Relaxed surfaces of GaZr3 (Pm-3m)

Miller indices refer to the conventional cell with roughly a = 4.4 Å. A slab's termination, or an adsorbate's site, needn't be the most stable one. Unless it was free, the lattice is the bulk crystal's, which may come from another functional.

A (100) slab with Zr2 beyond the crystal's formula (3 Ga and 11 Zr atoms), relaxed in r2SCAN:
14
Lattice="4.3433 0 0 0 4.3433 0 0 0 28.03" pbc="T T F"
Zr 2.172 0 7.558
Zr 0 2.172 7.558
Ga 0 0 9.615
Zr 2.172 2.172 9.65
Zr 2.172 0 11.849
Zr 0 2.172 11.849
Ga 0 0 14.015
Zr 2.172 2.172 14.015
Zr 2.172 0 16.181
Zr 0 2.172 16.181
Ga 0 0 18.415
Zr 2.172 2.172 18.38
Zr 2.172 0 20.472
Zr 0 2.172 20.472

A (100) slab with Zr4 beyond the crystal's formula (6 Ga and 22 Zr atoms), relaxed in r2SCAN:
28
Lattice="4.3433 0 0 0 8.6867 0 0 0 28.03" pbc="T T F"
Zr 0 0 7.396
Zr 2.172 2.433 7.391
Zr 2.172 6.254 7.391
Ga 0 4.343 7.576
Zr 2.172 0 9.525
Zr 0 2.129 9.594
Zr 0 6.558 9.594
Zr 2.172 4.343 9.67
Ga 0 0 11.83
Zr 2.172 2.133 11.848
Ga 0 4.343 11.834
Zr 2.172 6.553 11.848
Zr 2.172 0 14.015
Zr 0 2.172 14.015
Zr 2.172 4.343 14.015
Zr 0 6.514 14.015
Ga 0 0 16.2
Zr 2.172 2.133 16.182
Ga 0 4.343 16.196
Zr 2.172 6.553 16.182
Zr 0 2.129 18.436
Zr 2.172 4.343 18.36
Zr 0 6.558 18.436
Zr 2.172 0 18.505
Ga 0 4.343 20.454
Zr 0 0 20.634
Zr 2.172 2.433 20.639
Zr 2.172 6.254 20.639

A (100) slab with GaZr beyond the crystal's formula (4 Ga and 10 Zr atoms), relaxed in r2SCAN:
14
Lattice="4.3433 0 0 0 4.3433 0 0 0 28.03" pbc="T T F"
Zr 2.172 2.172 7.469
Ga 0 0 7.652
Zr 2.172 0 9.646
Zr 0 2.172 9.646
Ga 0 0 11.852
Zr 2.172 2.172 11.863
Zr 2.172 0 14.015
Zr 0 2.172 14.015
Ga 0 0 16.178
Zr 2.172 2.172 16.167
Zr 2.172 0 18.384
Zr 0 2.172 18.384
Ga 0 0 20.378
Zr 2.172 2.172 20.561

A (100) slab with Zr6 beyond the crystal's formula (2 Ga and 12 Zr atoms), relaxed in r2SCAN:
14
Lattice="4.3433 0 0 0 4.3433 0 0 0 28.03" pbc="T T F"
Zr 2.172 2.172 7.274
Zr 0 0 7.361
Zr 2.172 0 9.565
Zr 0 2.172 9.565
Ga 0 0 11.823
Zr 2.172 2.172 11.838
Zr 2.172 0 14.015
Zr 0 2.172 14.015
Ga 0 0 16.207
Zr 2.172 2.172 16.192
Zr 2.172 0 18.465
Zr 0 2.172 18.465
Zr 0 0 20.669
Zr 2.172 2.172 20.756
